Relaxed surfaces of Be7Cu5Ni (R3m)

Miller indices refer to the conventional cell with roughly a = 4.3 Å, c = 23.0 Å. A slab's termination, or an adsorbate's site, needn't be the most stable one. Unless it was free, the lattice is the bulk crystal's, which may come from another functional.

A (0001) slab (14 Be, 10 Cu and 2 Ni atoms), relaxed in r2SCAN with the first 12 atoms held:
26
Lattice="4.2525 0 0 -2.1262 3.6827 0 0 0 28.0367" pbc="T T F"
Be 1.064 0.614 11.196
Be 3.188 0.614 11.196
Be 2.126 2.454 11.196
Cu 0 2.455 12.649
Be 0 0 12.974
Cu 2.126 1.228 13.265
Be 0 1.226 14.772
Be -1.065 3.07 14.772
Be 1.065 3.07 14.772
Ni 2.126 1.228 15.662
Cu 0 0 16.847
Cu 0 2.455 16.793
Be 1.063 0.614 7.2
Be 3.189 0.614 7.2
Be 2.126 2.455 7.2
Ni 0 2.455 7.755
Cu 0 0 9.158
Cu 2.126 1.228 9.182
Cu 0 2.455 10.143
Cu 2.126 1.228 17.925
Be 0 1.233 18.901
Be -1.059 3.066 18.901
Be 1.059 3.066 18.901
Cu 2.126 1.228 20.333
Be 0 2.455 20.746
Cu 0 0 20.863

A (0001) slab (14 Be, 10 Cu and 2 Ni atoms), relaxed in r2SCAN with the first 10 atoms held:
26
Lattice="4.2525 0 0 -2.1262 3.6827 0 0 0 28.4564" pbc="T T F"
Be 1.065 0.615 11.609
Be 3.188 0.615 11.609
Be 2.126 2.453 11.609
Ni 0 2.455 12.499
Cu 0 0 13.63
Cu 2.126 1.228 13.684
Cu 0 2.455 14.772
Be 1.064 0.614 15.735
Be 3.188 0.614 15.735
Be 2.126 2.454 15.735
Cu 0 0 7.049
Be -1.055 1.846 8.046
Be 1.055 1.846 8.046
Be 0 3.673 8.046
Cu 0 0 9.449
Be 2.126 1.228 9.808
Cu 0 2.455 10.093
Cu 0 2.455 17.181
Be 0 0 17.491
Cu 2.126 1.228 17.873
Be 0 1.224 19.237
Be -1.066 3.071 19.237
Be 1.066 3.071 19.237
Ni 2.126 1.228 20.375
Cu 0 2.455 21.135
Cu 0 0 21.163

A (01-12) slab (21 Be, 15 Cu and 3 Ni atoms), relaxed in r2SCAN with the first 13 atoms held:
39
Lattice="4.2525 0 0 0 8.0839 0 0 0 23.5132" pbc="T T F"
Cu 2.126 1.032 10.579
Be 1.062 3.224 10.633
Be 3.19 3.224 10.633
Cu 0 5.381 10.677
Be 2.126 6.817 11.136
Ni 0 7.665 11.405
Be 2.126 4.731 11.758
Cu 0 1.747 12.095
Be 2.126 2.664 12.389
Cu 0 4.049 12.829
Cu 2.126 0.338 12.934
Be 1.065 6.258 12.888
Be 3.188 6.258 12.888
Cu 0 2.271 7.221
Be 1.092 4.385 7.176
Be 3.16 4.385 7.176
Cu 2.126 6.443 7.373
Be 0 8.025 7.588
Ni 2.126 0.671 7.942
Be 0 5.892 8.196
Cu 2.126 2.863 8.519
Be 0 3.816 8.898
Cu 2.126 5.113 9.407
Be 1.064 7.389 9.369
Be 3.188 7.389 9.369
Cu 0 1.45 9.451
Cu 2.126 4.331 14.092
Cu 0 8.022 14.055
Be 1.07 2.098 14.165
Be 3.182 2.098 14.165
Be 0 5.67 14.61
Ni 2.126 6.573 14.981
Be 0 3.565 15.346
Cu 2.126 0.649 15.658
Be 0 1.457 15.932
Cu 2.126 3.009 16.134
Be 1.106 5.101 16.278
Be 3.147 5.101 16.278
Cu 0 7.19 16.27

A (10-11) slab (21 Be, 15 Cu and 3 Ni atoms), relaxed in r2SCAN with the first 13 atoms held:
39
Lattice="4.2525 0 0 -2.1262 7.7993 0 0 0 24.4021" pbc="T T F"
Cu 2.126 4.407 10.707
Be -1.064 6.529 10.99
Be 1.064 6.529 10.99
Be 2.126 0.582 11.316
Be 1.065 2.455 11.639
Be 3.188 2.455 11.639
Cu 0 4.547 11.928
Cu 0 0.455 12.58
Be 0 6.819 12.81
Cu 2.126 5.868 12.96
Ni 2.126 3.624 13.318
Be 0 2.745 13.46
Cu 2.126 1.256 13.695
Cu 0 3.826 7.224
Be -1.055 5.831 7.422
Be 1.055 5.831 7.422
Be 0 0.005 7.722
Be 1.025 1.87 8.034
Be 3.227 1.87 8.034
Cu 2.126 3.924 8.298
Cu 0 7.671 8.731
Be 2.126 6.246 9.181
Cu 0 5.304 9.383
Ni 0 3.04 9.729
Be 2.126 2.144 9.811
Cu 0 0.657 10.049
Cu 0 4.99 14.335
Be -1.066 7.096 14.632
Be 1.066 7.096 14.632
Be 0 1.154 14.917
Be 1.066 3.046 15.241
Be 3.186 3.046 15.241
Cu 2.126 5.181 15.763
Cu 2.126 1.009 16.167
Cu 0 6.451 16.541
Be 2.126 7.422 16.512
Ni 0 4.156 16.803
Cu 0 1.862 17.063
Be 2.126 3.253 17.104

A (10-14) slab (28 Be, 20 Cu and 4 Ni atoms), relaxed in r2SCAN with the first 20 atoms held:
52
Lattice="4.2525 0 0 0 9.1342 0 0 0 25.8572" pbc="T T F"
Cu 0 5.506 10.77
Be 1.061 1.848 10.917
Be 3.191 1.848 10.917
Be 0 0.002 11.367
Be 1.064 7.307 11.804
Be 3.188 7.307 11.804
Ni 0 3.589 11.992
Cu 2.126 5.248 12.39
Be 2.126 2.839 12.472
Cu 2.126 0.388 12.577
Cu 0 1.567 13.281
Be 0 8.298 13.359
Cu 0 5.862 13.454
Cu 2.126 7.485 13.875
Be 1.065 3.828 14.022
Be 3.188 3.828 14.022
Be 2.126 1.982 14.472
Be 1.062 0.153 14.91
Be 3.19 0.153 14.91
Ni 2.126 5.569 15.097
Be 0 4.177 7.247
Cu 0 6.787 7.29
Cu 0 1.875 7.379
Cu 2.126 3.622 7.625
Be 1.085 8.961 7.848
Be 3.167 8.961 7.848
Be 2.126 7.161 8.23
Be 1.065 5.323 8.704
Be 3.188 5.323 8.704
Ni 2.126 1.634 8.787
Cu 0 3.267 9.332
Be 0 0.853 9.357
Cu 0 7.564 9.553
Be 2.126 6.338 10.238
Cu 2.126 8.771 10.162
Cu 2.126 3.892 10.36
Cu 0 7.225 15.478
Be 0 4.788 15.578
Cu 0 2.319 15.714
Cu 2.126 3.526 16.313
Be 2.126 1.158 16.489
Cu 2.126 7.854 16.517
Cu 0 0.293 17.101
Be 1.065 5.805 17.076
Be 3.188 5.805 17.076
Be 0 3.974 17.618
Be 1.058 2.198 18.033
Be 3.195 2.198 18.033
Ni 0 7.362 18.182
Cu 2.126 0.114 18.476
Cu 2.126 4.387 18.567
Be 2.126 6.933 18.591
